Relaxed point defects in ZnSbInO5 (Cmc21)

Each is one defect in a periodic cell, named by the atoms that it adds and removes. Nearby atoms may have rearranged, and its site needn't be the most stable one. Unless it was free, the lattice is the bulk crystal's, which may come from another functional.

One O vacancy (In10O49Sb10Zn10, charge +2), loosely relaxed in r2SCAN:
79
Lattice="0 0 -10.2991 0 10.3911 0 9.824 5.1956 0" pbc="T T T"
Sb 5.884 3.677 -9.669
Sb 0.002 8.584 -9.702
Sb 3.944 8.876 -9.676
O 3.922 3.23 -9.613
Sb 1.972 3.672 -9.596
O 1.957 8.399 -9.635
O 5.901 8.419 -9.587
Sb 7.852 8.859 -9.585
O 7.874 13.59 -9.568
O 0.002 3.199 -9.425
O 1.938 5.549 -9.14
O 5.89 5.505 -9.081
O 3.915 10.704 -9.083
O 7.885 10.738 -9.137
O 0.035 8.027 -7.853
O 3.923 8.002 -7.867
O 5.875 13.194 -7.861
O 2.033 2.855 -7.779
Zn 2.102 7.002 -7.835
Zn 5.871 7.028 -7.835
O 7.801 8.038 -7.772
Zn 3.94 12.227 -7.839
Zn 7.7 12.193 -7.837
Zn 0.008 2.209 -7.584
O 0.007 0.681 -6.384
O 1.977 5.923 -6.269
O 5.81 5.91 -6.284
O 4.004 11.112 -6.286
O 7.857 11.111 -6.277
In 2.016 3.906 -5.855
In 5.888 3.88 -5.918
In 0.001 9.04 -5.879
In 3.933 9.079 -5.92
In 7.809 9.094 -5.857
O 0.003 3.199 -5.706
O 1.977 8.434 -5.595
O 7.848 13.62 -5.616
O 3.952 3.226 -5.527
O 5.867 8.415 -5.539
Sb -0.001 1.504 -4.551
O 1.952 1.956 -4.474
Sb 5.883 6.698 -4.489
Sb 1.96 6.755 -4.486
O 7.871 7.151 -4.487
Sb 3.941 11.896 -4.488
Sb 7.864 11.944 -4.494
O 5.902 12.349 -4.354
O 9.823 12.386 -4.444
O 3.925 7.154 -4.339
O 1.932 4.917 -3.904
O 5.936 4.863 -3.935
O 3.895 10.061 -3.935
O 7.884 10.107 -3.907
O 9.817 15.276 -3.895
O 9.818 7.644 -2.771
Zn 7.808 8.557 -2.752
O 3.867 2.388 -2.675
Zn 5.884 3.348 -2.691
Zn 2.014 3.366 -2.75
O 1.932 7.636 -2.677
O 5.964 7.578 -2.676
Zn 3.947 8.548 -2.688
O 7.886 12.821 -2.681
Zn 9.817 13.767 -2.602
O 3.97 9.693 -1.152
O 1.88 4.379 -1.126
O 5.899 4.488 -1.149
O 7.938 9.56 -1.12
In 2.027 6.436 -0.86
In 9.822 6.707 -0.899
In 7.796 11.617 -0.861
O 9.807 15.023 -0.865
In 5.93 6.523 -0.756
In 3.899 11.725 -0.756
O 9.817 12.32 -0.666
O 3.947 7.17 -0.473
O 5.889 12.361 -0.458
O 1.911 1.874 -0.243
O 7.913 7.061 -0.225

One O vacancy (In10O49Sb10Zn10, charge +1, atomic moments summing to 0.7 μB), loosely relaxed in r2SCAN:
79
Lattice="0 0 -10.2991 0 10.3911 0 9.824 5.1956 0" pbc="T T T"
O 3.918 3.332 -9.887
O 5.905 8.51 -9.854
Sb 5.88 3.708 -9.69
Sb 3.945 8.903 -9.697
Sb 1.97 3.693 -9.601
Sb 7.857 8.885 -9.588
O 2.01 8.409 -9.484
Sb 0.001 8.84 -9.55
O 7.815 13.607 -9.441
O 0.003 3.304 -9.23
O 2.049 5.548 -9.104
O 5.806 5.553 -9.107
O 4.005 10.744 -9.104
O 7.781 10.74 -9.09
O 4.07 8.055 -7.88
O 5.725 13.254 -7.879
O 2.187 2.839 -7.808
Zn 2.056 7.026 -7.81
Zn 5.851 6.998 -7.811
O 0.017 7.839 -7.775
O 7.648 8.023 -7.8
Zn 3.968 12.187 -7.81
Zn 7.796 12.221 -7.796
Zn 0.009 2.134 -7.64
O 0.022 0.612 -6.474
O 2.273 5.886 -6.273
O 7.543 11.075 -6.272
O 5.681 5.932 -6.232
O 4.108 11.128 -6.228
In 2.048 3.861 -5.888
In 5.864 3.904 -5.926
In 0.002 8.957 -5.923
In 7.78 9.049 -5.888
In 3.958 9.101 -5.922
O 0.005 3.163 -5.837
O 2.037 8.383 -5.617
O 7.789 13.573 -5.639
O 3.989 3.23 -5.393
O 5.831 8.426 -5.393
O 9.823 12.231 -4.764
O 7.884 7.077 -4.66
O 1.934 1.906 -4.601
Sb 9.821 6.66 -4.646
Sb 1.965 6.697 -4.503
Sb 7.859 11.891 -4.505
Sb 5.889 6.686 -4.424
Sb 3.933 11.886 -4.419
O 3.919 7.067 -4.082
O 5.906 12.265 -4.096
O 1.803 4.856 -3.959
O 8.022 10.047 -3.961
O 9.819 15.231 -3.998
O 6.014 4.836 -3.918
O 3.812 10.037 -3.911
O 9.802 7.612 -2.852
Zn 1.945 3.405 -2.724
O 1.745 7.572 -2.706
O 6.147 7.567 -2.653
Zn 7.884 8.605 -2.715
O 8.071 12.76 -2.705
O 3.707 2.384 -2.645
Zn 6.002 3.336 -2.635
Zn 3.805 8.531 -2.635
Zn 9.815 13.827 -2.601
O 6.105 4.542 -1.153
O 3.758 9.746 -1.158
O 1.69 4.431 -1.107
O 8.12 9.625 -1.095
In 9.821 6.654 -0.981
O 9.821 15.009 -1.022
In 1.935 6.497 -0.773
In 5.944 6.572 -0.755
In 7.885 11.689 -0.764
In 3.884 11.773 -0.75
O 3.909 7.228 -0.613
O 5.921 12.419 -0.593
O 9.819 12.436 -0.403
O 1.846 1.895 -0.208
O 7.978 7.086 -0.193

One Zn vacancy (In10O50Sb10Zn9, charge -2), loosely relaxed in r2SCAN:
79
Lattice="0 0 -10.2991 0 10.3911 0 9.824 5.1956 0" pbc="T T T"
O 3.964 3.364 -9.858
O 5.864 8.56 -9.86
Sb 5.904 3.716 -9.678
Sb 3.926 8.916 -9.677
Sb 1.962 3.712 -9.621
Sb 0.004 8.86 -9.621
Sb 7.866 8.906 -9.622
O 0.002 3.352 -9.549
O 1.988 8.415 -9.51
O 7.843 13.609 -9.511
O 2.012 5.579 -9.121
O 5.814 5.558 -9.09
O 4.01 10.758 -9.087
O 7.817 10.773 -9.121
O 9.822 5.41 -8.934
O 4.032 8.023 -7.872
O 5.799 13.217 -7.871
O 2.286 2.961 -7.844
Zn 1.96 7.042 -7.815
Zn 5.882 7.035 -7.805
O 0.003 7.907 -7.837
O 7.537 8.154 -7.845
Zn 3.945 12.238 -7.805
Zn 7.874 12.237 -7.814
O 0.003 0.787 -6.257
O 1.975 5.837 -6.306
O 5.889 5.872 -6.258
O 7.853 11.032 -6.304
O 3.94 11.07 -6.259
In 0.002 9.153 -6.023
In 1.938 3.781 -5.915
In 5.885 3.831 -5.891
In 3.943 9.029 -5.892
In 7.888 8.976 -5.916
O 1.957 8.36 -5.679
O 7.87 13.555 -5.677
O 3.928 3.191 -5.515
O 5.898 8.385 -5.515
O 0.001 3.282 -5.343
Sb 0.001 1.457 -4.461
Sb 1.947 6.668 -4.528
Sb 5.884 6.681 -4.46
O 0.002 7.077 -4.452
O 3.908 7.115 -4.452
Sb 3.942 11.879 -4.46
Sb 7.879 11.864 -4.526
O 5.919 12.31 -4.45
O 1.986 1.91 -4.334
O 7.841 7.105 -4.334
O 0 9.972 -3.955
O 2.015 4.842 -3.926
O 5.89 4.828 -3.913
O 3.936 10.025 -3.915
O 7.808 10.037 -3.926
O 3.996 2.386 -2.676
Zn 1.858 3.322 -2.678
O 1.944 7.575 -2.726
O 5.83 7.581 -2.677
Zn 0.001 8.544 -2.663
Zn 7.968 8.519 -2.679
O 7.885 12.769 -2.724
O 0.002 2.29 -2.617
Zn 5.916 3.319 -2.634
Zn 3.913 8.52 -2.634
O 1.883 4.487 -1.15
O 7.948 9.682 -1.15
O 6.112 4.552 -1.147
O 0.007 9.702 -1.111
O 3.718 9.75 -1.146
In 1.961 6.519 -0.787
In 7.868 11.714 -0.785
In 5.903 6.582 -0.749
In 3.924 11.779 -0.748
In 0.002 1.321 -0.483
O 0.003 7.187 -0.456
O 3.906 7.224 -0.534
O 5.923 12.416 -0.534
O 1.957 1.996 -0.373
O 7.87 7.191 -0.374

One Zn vacancy (In10O50Sb10Zn9, charge -1, atomic moments summing to 0.9 μB), loosely relaxed in r2SCAN:
79
Lattice="0 0 -10.2991 0 10.3911 0 9.824 5.1956 0" pbc="T T T"
O 3.964 3.388 -9.878
O 5.863 8.585 -9.88
Sb 5.901 3.731 -9.684
Sb 3.928 8.93 -9.682
O 0.001 3.352 -9.56
Sb 1.965 3.725 -9.627
Sb 0.003 8.861 -9.609
Sb 7.861 8.919 -9.628
O 1.976 8.434 -9.507
O 7.853 13.628 -9.509
O 1.981 5.594 -9.125
O 5.81 5.569 -9.091
O 4.016 10.769 -9.087
O 7.846 10.787 -9.126
O 0.001 0.261 -8.966
O 2.296 2.963 -7.855
O 4.028 8.028 -7.878
O 7.526 8.158 -7.856
O 5.801 13.223 -7.878
Zn 2.001 7.044 -7.817
Zn 5.879 7.03 -7.8
O 0 7.914 -7.84
Zn 3.947 12.233 -7.798
Zn 7.823 12.236 -7.819
O 1.981 5.845 -6.303
O 5.869 5.872 -6.255
O 7.845 11.042 -6.302
O 3.961 11.07 -6.256
O 0.005 0.594 -6.189
In 1.946 3.79 -5.93
In 5.863 3.835 -5.89
In 0.002 8.962 -5.927
In 3.965 9.031 -5.89
In 7.881 8.986 -5.931
O 1.998 8.347 -5.653
O 7.83 13.543 -5.65
O 0.001 3.178 -5.492
O 3.923 3.185 -5.498
O 5.905 8.379 -5.498
Sb 1.965 6.654 -4.513
Sb 5.89 6.67 -4.454
O 0.002 7.12 -4.49
Sb 3.937 11.867 -4.455
Sb 7.864 11.851 -4.511
Sb 0.002 1.481 -4.445
O 1.97 1.885 -4.358
O 3.918 7.094 -4.398
O 7.857 7.078 -4.356
O 5.91 12.289 -4.393
O 1.948 4.82 -3.942
O 5.893 4.819 -3.909
O 0.004 9.981 -3.909
O 3.934 10.016 -3.91
O 7.879 10.016 -3.942
O 3.952 2.397 -2.677
Zn 1.924 3.312 -2.664
O 1.92 7.575 -2.723
O 5.873 7.592 -2.677
Zn 7.904 8.508 -2.665
O 7.912 12.771 -2.722
O 0.002 2.32 -2.631
Zn 5.904 3.324 -2.624
Zn 0.004 8.519 -2.597
Zn 3.925 8.522 -2.624
O 1.881 4.499 -1.154
O 7.95 9.693 -1.154
O 6.132 4.564 -1.148
O 0.004 9.769 -1.091
O 3.695 9.76 -1.147
In 1.962 6.523 -0.786
In 7.867 11.717 -0.786
In 5.898 6.588 -0.743
In 3.931 11.785 -0.742
In 0.004 1.4 -0.534
O 3.903 7.24 -0.544
O 0.003 7.26 -0.541
O 5.927 12.433 -0.546
O 1.964 2.011 -0.387
O 7.865 7.205 -0.387

One In vacancy (In9O50Sb10Zn10, charge -3), loosely relaxed in r2SCAN:
79
Lattice="0 0 -10.2991 0 10.3911 0 9.824 5.1956 0" pbc="T T T"
Sb 5.887 3.702 -9.667
Sb 3.937 8.899 -9.668
Sb 9.822 14.059 -9.714
O 3.945 3.298 -9.638
Sb 1.93 3.678 -9.632
O 1.994 8.402 -9.595
O 5.879 8.497 -9.64
Sb 7.895 8.874 -9.636
O 7.827 13.594 -9.604
O 0 3.5 -9.142
O 2.15 5.528 -9.094
O 5.923 5.536 -9.058
O 3.898 10.73 -9.057
O 7.669 10.722 -9.095
O 9.804 15.494 -8.476
Zn 0 1.784 -8.063
O 3.951 7.999 -7.856
O 9.819 12.959 -7.925
O 5.876 13.194 -7.855
O 2.1 2.798 -7.811
Zn 1.918 6.994 -7.838
Zn 5.88 7.065 -7.807
O 7.728 7.991 -7.813
Zn 7.899 12.185 -7.836
Zn 3.945 12.258 -7.806
O 0.018 0.919 -6.31
O 1.965 5.87 -6.267
O 5.831 5.866 -6.279
In -0.001 9.233 -6.266
O 4 11.06 -6.277
O 7.853 11.066 -6.264
In 1.976 3.825 -5.887
In 5.938 3.829 -5.9
In 3.888 9.023 -5.9
In 7.848 9.022 -5.886
O 1.887 8.391 -5.658
O 7.937 13.588 -5.655
O 3.964 3.186 -5.6
O 5.862 8.384 -5.597
O 0 3.339 -5.486
Sb 0.002 1.544 -4.486
O 1.993 1.914 -4.486
Sb 1.931 6.693 -4.48
Sb 5.886 6.692 -4.488
O 7.834 7.107 -4.489
Sb 3.94 11.887 -4.487
Sb 7.892 11.891 -4.477
O 3.908 7.151 -4.448
O 5.915 12.35 -4.441
O 0 7.032 -4.276
O 9.823 15.224 -4.11
O 5.915 4.841 -3.928
O 2.07 4.853 -3.895
O 3.907 10.034 -3.928
O 7.753 10.052 -3.895
O 0.001 2.466 -2.799
O 3.913 2.389 -2.699
O 2.004 7.624 -2.699
O 5.91 7.583 -2.701
Zn 0.003 8.711 -2.683
O 7.823 12.824 -2.697
Zn 1.802 3.297 -2.6
Zn 5.872 3.329 -2.636
Zn 3.952 8.518 -2.638
Zn 8.021 8.493 -2.601
O 1.832 4.526 -1.125
O 5.889 4.553 -1.139
O 0.007 9.74 -1.082
O 3.931 9.746 -1.142
O 7.995 9.724 -1.127
In 1.993 6.544 -0.765
In 7.829 11.741 -0.766
In 6.013 6.586 -0.72
In 3.808 11.779 -0.719
O 3.976 7.218 -0.529
O 5.845 12.413 -0.534
O 1.883 2.035 -0.363
O 0 7.108 -0.427
O 7.939 7.234 -0.372

One In vacancy (In9O50Sb10Zn10, charge -2, atomic moments summing to 0.9 μB), loosely relaxed in r2SCAN:
79
Lattice="0 0 -10.2991 0 10.3911 0 9.824 5.1956 0" pbc="T T T"
O 1.948 8.51 -9.788
O 7.872 13.698 -9.782
Sb 1.942 3.705 -9.669
Sb 7.879 8.899 -9.664
Sb 9.821 14.152 -9.725
Sb 5.895 3.718 -9.588
Sb 3.925 8.917 -9.588
O 9.823 8.582 -9.464
O 3.946 3.35 -9.32
O 5.874 8.549 -9.31
O 1.945 5.578 -9.125
O 7.881 10.771 -9.119
O 6.005 5.561 -9.041
O 3.807 10.76 -9.042
O 9.808 5.193 -8.49
Zn 9.822 7.072 -7.963
O 0 7.805 -8.032
O 1.895 2.818 -7.828
Zn 1.888 6.964 -7.79
Zn 6.001 7.092 -7.771
O 3.724 7.981 -7.833
O 7.927 8.009 -7.825
Zn 7.932 12.158 -7.785
Zn 3.816 12.288 -7.77
O 6.088 13.172 -7.832
O 6.055 5.811 -6.314
In 0.001 9.222 -6.293
O 3.767 11.011 -6.309
O 0.029 0.868 -6.204
O 1.679 5.838 -6.238
O 8.149 11.028 -6.237
In 5.98 3.768 -5.913
In 3.845 8.967 -5.912
In 1.952 3.814 -5.841
In 7.875 9.006 -5.84
O 3.937 3.133 -5.732
O 5.886 8.328 -5.739
O 1.801 8.363 -5.608
O 8.026 13.555 -5.615
O 0.003 3.259 -5.41
O 3.891 7.01 -4.791
O 5.94 12.206 -4.792
Sb 1.926 6.665 -4.467
Sb 5.864 6.652 -4.546
Sb 3.966 11.849 -4.539
Sb 7.904 11.858 -4.469
Sb 0.002 1.517 -4.377
O 2.017 1.921 -4.309
O 7.812 7.112 -4.341
O 5.857 4.795 -3.976
O 0.003 7 -3.966
O 3.976 9.989 -3.975
O 9.817 15.193 -3.971
O 2.11 4.826 -3.886
O 7.711 10.021 -3.885
O 4.153 2.291 -2.752
O 5.696 7.49 -2.756
O 2.224 7.615 -2.724
O 9.813 7.673 -2.711
O 7.616 12.811 -2.724
Zn 5.837 3.395 -2.626
Zn 4.006 8.589 -2.624
Zn 9.811 13.808 -2.622
Zn 1.802 3.277 -2.543
Zn 8 8.474 -2.544
O 5.712 4.526 -1.084
O 1.996 4.59 -1.145
O 4.118 9.725 -1.083
O 7.82 9.784 -1.141
O 9.816 15.084 -1.14
In 2.023 6.606 -0.784
O -0.001 7.383 -0.822
In 7.802 11.798 -0.779
In 5.921 6.553 -0.727
In 3.9 11.754 -0.729
O 2.033 2.123 -0.524
O 7.784 7.318 -0.517
O 3.991 7.217 -0.35
O 5.834 12.409 -0.348

One interstitial O atom (In10O51Sb10Zn10, charge -2), loosely relaxed in r2SCAN:
81
Lattice="0 0 -10.2991 0 10.3911 0 9.824 5.1956 0" pbc="T T T"
O 7.835 13.876 -10.015
Sb 5.88 3.736 -9.72
O 9.796 8.528 -9.712
Sb 7.855 8.981 -9.686
O 3.929 3.204 -9.552
Sb 1.965 3.669 -9.627
O 5.908 8.476 -9.6
Sb 3.885 8.874 -9.564
Sb 9.808 14.146 -9.623
O 1.936 8.529 -9.446
O 6.013 5.586 -9.151
O 1.876 5.507 -9.073
O 9.678 5.624 -9.114
O 7.856 10.821 -9.1
O 3.979 10.706 -8.986
O 1.883 2.727 -7.854
Zn 6.065 7.075 -7.865
O 7.916 8.117 -7.874
O 6.016 13.221 -7.942
O 9.396 13.402 -7.854
Zn 9.817 7.072 -7.79
O 4.083 7.935 -7.789
Zn 3.967 12.295 -7.795
Zn 2.999 6.243 -7.664
Zn 7.788 12.231 -7.749
O 3.912 4.651 -7.139
O 1.572 5.945 -6.315
O 9.678 5.889 -6.276
O 6.402 6.081 -6.263
O 4.085 11.115 -6.239
O 7.653 11.117 -6.199
In 5.697 4.102 -6.117
In 2.2 3.895 -5.96
In 3.895 9.048 -5.91
In 9.677 14.233 -5.889
In 7.934 9.105 -5.84
O 0.069 3.213 -5.63
O 1.887 8.503 -5.548
O 5.933 8.548 -5.463
O 7.63 13.618 -5.492
O 4.084 3.135 -5.162
O 3.912 7.032 -4.824
O 1.981 1.842 -4.58
Sb 1.901 6.735 -4.575
Sb 0.03 1.537 -4.513
Sb 5.914 6.791 -4.492
Sb 3.939 11.796 -4.371
Sb 7.787 11.948 -4.407
O 9.766 12.451 -4.377
O 7.89 7.276 -4.191
O 2.025 4.889 -3.982
O 5.84 4.939 -3.995
O 3.769 9.948 -3.91
O 8.142 10.121 -3.882
O 5.876 12.019 -3.898
O 9.717 15.303 -3.91
Zn 5.773 3.405 -2.754
O 0.169 2.44 -2.693
Zn 2.031 3.41 -2.72
O 2.069 7.518 -2.714
O 5.616 7.576 -2.694
Zn 9.779 13.805 -2.656
O 3.739 2.294 -2.581
Zn 3.83 8.537 -2.609
Zn 8.105 8.623 -2.621
O 7.901 12.923 -2.647
O 5.601 4.551 -1.198
O 7.776 9.816 -1.16
O 2.019 4.497 -1.123
O 0.266 9.741 -1.129
O 3.897 9.672 -1.056
In 0.002 1.375 -0.77
In 5.863 6.585 -0.799
In 7.849 11.858 -0.771
In 1.938 6.538 -0.703
In 3.908 11.712 -0.682
O 7.846 7.306 -0.634
O 5.859 12.41 -0.478
O 0.017 7.242 -0.434
O 1.952 1.943 -0.314
O 3.888 7.147 -0.27

One interstitial O atom (In10O51Sb10Zn10, charge -1, atomic moments summing to 0.8 μB), loosely relaxed in r2SCAN:
81
Lattice="0 0 -10.2991 0 10.3911 0 9.824 5.1956 0" pbc="T T T"
O 7.838 13.841 -9.979
Sb 5.891 3.745 -9.709
O 9.804 8.507 -9.665
Sb 7.853 8.97 -9.684
Sb 1.96 3.686 -9.609
O 5.902 8.484 -9.632
Sb 3.89 8.9 -9.582
Sb 9.819 14.142 -9.613
O 3.934 3.292 -9.424
O 1.946 8.528 -9.404
O 1.836 5.524 -9.068
O 6.001 5.59 -9.137
O 9.703 5.621 -9.099
O 7.832 10.81 -9.093
O 3.982 10.739 -9.029
Zn 6.055 7.067 -7.853
O 7.883 8.104 -7.874
O 6.023 13.248 -7.913
O 1.894 2.756 -7.823
Zn 9.793 7.07 -7.774
O 4.095 7.971 -7.797
Zn 3.972 12.247 -7.786
Zn 7.81 12.23 -7.751
O 9.423 13.381 -7.848
Zn 2.834 6.451 -7.721
O 3.958 4.896 -7.194
O 1.631 5.888 -6.306
O 9.648 5.876 -6.266
O 6.375 6.055 -6.251
O 4.12 11.064 -6.255
O 7.66 11.114 -6.201
In 5.812 4.058 -6.074
In 2.073 3.843 -5.931
In 3.911 9.024 -5.878
In 9.722 14.219 -5.897
In 7.889 9.099 -5.845
O 1.908 8.444 -5.589
O 9.823 8.385 -5.612
O 7.696 13.609 -5.478
O 4.042 3.121 -5.419
O 5.933 8.511 -5.436
O 3.914 6.993 -4.828
O 1.967 1.851 -4.659
Sb 1.924 6.714 -4.559
Sb 0.011 1.507 -4.499
Sb 5.905 6.759 -4.472
Sb 3.929 11.829 -4.433
Sb 7.808 11.934 -4.409
O 9.791 12.404 -4.4
O 7.873 7.214 -4.123
O 2.014 4.861 -3.975
O 5.804 4.892 -4.001
O 5.865 12.119 -3.979
O 3.766 9.988 -3.913
O 8.087 10.1 -3.882
O 9.783 15.266 -3.91
O 0.193 2.418 -2.691
Zn 2.006 3.418 -2.678
Zn 5.834 3.399 -2.728
O 2.059 7.53 -2.722
O 5.576 7.544 -2.687
O 3.721 2.331 -2.649
Zn 3.833 8.558 -2.622
Zn 8.129 8.606 -2.616
O 7.921 12.89 -2.642
Zn 9.81 13.782 -2.64
O 5.634 4.556 -1.188
O 7.835 9.811 -1.156
O 2.03 4.512 -1.101
O 0.256 9.739 -1.116
O 3.867 9.687 -1.077
In 0.012 1.37 -0.75
In 5.858 6.598 -0.785
In 7.849 11.85 -0.753
In 1.941 6.552 -0.707
In 3.902 11.722 -0.733
O 7.854 7.299 -0.629
O 5.834 12.428 -0.483
O 0.024 7.245 -0.429
O 1.976 1.978 -0.317
O 3.878 7.163 -0.266

One interstitial Zn atom (In10O50Sb10Zn11, charge +2), loosely relaxed in r2SCAN:
81
Lattice="0 0 -10.2991 0 10.3911 0 9.824 5.1956 0" pbc="T T T"
O 1.958 8.503 -9.884
O 3.934 3.281 -9.705
Sb 1.956 3.694 -9.652
Sb 0.003 8.874 -9.659
Sb 3.905 8.901 -9.694
Sb 5.924 3.732 -9.634
Sb 7.828 8.915 -9.599
O 5.847 8.512 -9.465
O 9.815 8.426 -9.44
O 7.89 13.741 -9.323
O 2.006 5.538 -9.078
O 5.802 5.572 -9.096
O 7.847 10.759 -9.077
O 0.313 0.336 -8.997
O 3.585 10.741 -9.003
O 2.086 2.717 -7.883
O 0.208 8.007 -7.87
O 3.77 8.03 -7.892
Zn 1.994 6.978 -7.767
Zn 5.795 7.049 -7.809
Zn 9.479 7.067 -7.751
O 7.76 7.981 -7.813
Zn 1.944 10.972 -7.791
Zn 4.141 12.339 -7.754
Zn 7.886 12.253 -7.785
O 5.858 13.211 -7.84
O 0.375 0.598 -6.37
O 5.647 5.838 -6.308
O 3.528 11.016 -6.35
O 8.07 11.005 -6.321
O 1.999 5.866 -6.218
In 1.959 3.845 -5.895
In 5.886 3.817 -5.896
In 0.014 8.945 -5.87
In 3.907 8.983 -5.86
In 7.837 8.995 -5.886
O 0.03 3.072 -5.741
O 3.888 3.108 -5.652
O 5.848 8.335 -5.656
O 7.87 13.507 -5.735
O 1.973 8.339 -5.505
O 7.876 6.945 -4.827
O 5.867 12.134 -4.81
Sb 7.839 11.824 -4.552
Sb 0.007 1.448 -4.527
Sb 5.895 6.637 -4.53
Sb 3.907 11.856 -4.5
Sb 1.959 6.658 -4.41
O 9.792 12.317 -4.332
O 1.949 1.927 -4.211
O 3.944 7.109 -4.244
O 5.956 4.786 -3.975
O 7.818 9.98 -3.966
O 9.757 15.199 -3.97
O 1.923 4.802 -3.899
O 3.96 10.018 -3.949
O 9.624 7.546 -2.751
O 7.679 12.698 -2.764
O 4.123 2.38 -2.739
Zn 5.927 3.367 -2.664
O 6.114 7.499 -2.746
O 1.921 7.619 -2.652
Zn 7.832 8.548 -2.671
Zn 1.876 3.313 -2.624
Zn 3.893 8.532 -2.612
Zn 9.797 13.728 -2.624
O 1.831 4.526 -1.129
O 6.061 4.498 -1.127
O 7.863 9.653 -1.111
O 4.121 9.8 -1.12
O 9.6 14.949 -1.098
In 5.924 6.533 -0.779
In 1.947 6.552 -0.754
In 9.785 6.581 -0.766
In 7.822 11.686 -0.798
In 3.946 11.825 -0.777
O 1.931 2.046 -0.595
O 3.969 7.263 -0.611
O 9.745 12.425 -0.526
O 7.851 7.165 -0.269
O 5.931 12.38 -0.32

One interstitial Sb atom (In10O50Sb11Zn10, charge +5), loosely relaxed in r2SCAN:
81
Lattice="0 0 -10.2991 0 10.3911 0 9.824 5.1956 0" pbc="T T T"
O 0.008 3.401 -9.829
O 7.837 13.774 -9.813
Sb 5.885 3.598 -9.655
Sb 7.881 8.939 -9.676
Sb 9.79 14.132 -9.673
Sb 1.961 3.592 -9.646
Sb 3.927 8.81 -9.537
O 3.926 3.085 -9.434
O 1.941 8.401 -9.352
O 5.909 8.385 -9.355
O 9.758 5.572 -9.109
O 7.882 10.771 -9.111
O 2.433 5.418 -8.867
O 5.425 5.425 -8.864
O 3.934 10.575 -8.817
O 1.749 2.773 -7.851
O 6.079 13.16 -7.857
Zn -0.001 1.802 -7.83
O 3.918 7.652 -7.75
O 8.077 8.118 -7.829
Zn 3.961 12.249 -7.752
Zn 7.85 12.204 -7.836
O 9.597 13.313 -7.825
Zn 1.531 7.289 -7.673
Zn 6.344 7.255 -7.686
Sb 3.925 5.633 -7.565
O 3.924 3.877 -6.646
O 2.202 5.905 -6.418
O 5.648 5.903 -6.414
O 9.627 5.989 -6.22
O 7.991 11.19 -6.223
O 3.946 11.205 -6.132
In 1.888 3.777 -5.906
In 5.954 3.778 -5.894
In 3.93 9.072 -5.921
In 7.881 9.172 -5.857
In 9.785 14.363 -5.853
O 5.951 8.347 -5.755
O 1.902 8.356 -5.762
O 9.777 8.499 -5.388
O 7.885 13.694 -5.385
O 3.923 7.162 -4.676
O 2.073 2.068 -4.512
Sb 2 6.739 -4.47
Sb 5.846 6.741 -4.461
O 5.767 12.476 -4.465
Sb 9.803 6.759 -4.429
Sb 7.867 11.953 -4.427
O 0.048 7.14 -4.313
O 7.801 7.139 -4.275
Sb 3.917 11.727 -4.251
O 2.078 4.868 -4.028
O 5.766 4.871 -4.018
O 3.916 9.882 -3.895
O 0.207 10.124 -3.902
O 7.657 10.123 -3.898
O 0.051 2.465 -2.66
O 2.109 7.576 -2.687
O 5.721 7.585 -2.685
Zn 7.893 8.599 -2.686
O 7.827 12.855 -2.659
Zn 9.792 13.796 -2.69
O 3.895 2.353 -2.588
Zn 1.981 3.436 -2.625
Zn 5.875 3.425 -2.617
Zn 3.912 8.522 -2.526
O 0.178 9.698 -1.15
O 7.662 9.699 -1.153
O 2.084 4.559 -1.037
O 5.777 4.572 -1.042
O 3.93 9.66 -0.989
In 9.803 6.549 -0.778
In 1.974 6.585 -0.759
In 5.872 6.598 -0.765
In 7.869 11.743 -0.779
In 3.921 11.658 -0.611
O 1.973 1.961 -0.451
O 5.869 12.375 -0.498
O 0.038 7.156 -0.339
O 3.921 7.159 -0.328
O 7.812 7.162 -0.35

One interstitial Sb atom (In10O50Sb11Zn10, charge +3), loosely relaxed in r2SCAN:
81
Lattice="0 0 -10.2991 0 10.3911 0 9.824 5.1956 0" pbc="T T T"
O 0.021 3.391 -9.896
O 1.996 8.673 -9.928
Sb 1.978 3.697 -9.704
Sb 0.035 8.959 -9.685
Sb 5.901 3.716 -9.605
Sb 7.874 8.986 -9.616
O 7.867 13.679 -9.589
Sb 3.962 8.949 -9.537
O 3.913 3.383 -9.343
O 0.023 0.413 -9.092
O 5.943 5.564 -9.06
O 5.945 8.619 -9.07
O 3.805 10.798 -9.047
O 8.312 10.805 -8.957
O 1.867 5.603 -8.931
O 1.808 2.915 -7.867
Zn 6.562 6.927 -7.851
O 9.803 13.254 -7.886
Zn 0.128 1.822 -7.776
Zn 0.2 6.053 -7.817
O 3.589 8.034 -7.75
O 8.177 8.072 -7.837
Zn 3.901 12.292 -7.764
O 5.919 13.21 -7.798
Zn 7.695 12.378 -7.731
Sb 3.433 6.053 -7.555
O 1.71 5.882 -6.38
O 6.247 5.841 -6.316
O 3.706 11.065 -6.28
O 8.351 11.074 -6.312
O 0.041 0.762 -6.206
In 5.954 3.816 -5.869
In 0.076 9.127 -5.933
In 1.923 3.753 -5.773
In 3.897 9.054 -5.845
In 7.858 9.06 -5.842
O 3.916 3.183 -5.687
O 5.897 8.367 -5.675
O 7.983 13.539 -5.64
O 1.929 8.405 -5.392
O 9.796 8.426 -5.426
O 3.909 6.777 -5.097
O 5.949 12.219 -4.788
Sb 5.899 6.669 -4.556
Sb 3.964 11.891 -4.516
Sb 7.923 11.9 -4.49
Sb 1.984 6.709 -4.409
Sb 9.8 6.724 -4.384
O 1.988 1.973 -4.258
O 7.821 7.193 -4.256
O 5.872 4.824 -3.977
O 0.038 7.098 -4.036
O 2.001 4.852 -3.938
O 4.023 10.052 -3.928
O 7.74 10.077 -3.933
O 9.77 15.264 -3.91
O 5.622 7.47 -2.764
O 4.128 2.351 -2.722
Zn 5.862 3.407 -2.666
O 2.435 7.502 -2.687
O 7.668 12.82 -2.715
Zn 1.995 3.381 -2.575
O 9.804 7.683 -2.616
Zn 4.023 8.674 -2.614
Zn 7.941 8.652 -2.604
Zn 9.527 13.831 -2.646
O 5.801 4.493 -1.097
O 2.172 4.662 -1.078
O 7.621 9.828 -1.061
O 9.625 14.994 -1.145
O 4.33 9.653 -1.024
In 5.851 6.525 -0.813
In 2.042 6.716 -0.757
In 3.985 11.68 -0.779
In 9.785 6.622 -0.736
In 7.858 11.851 -0.731
O 2.047 2.082 -0.602
O 0.025 7.27 -0.547
O 7.745 7.31 -0.433
O 5.876 12.366 -0.257
O 4.01 7.123 -0.026
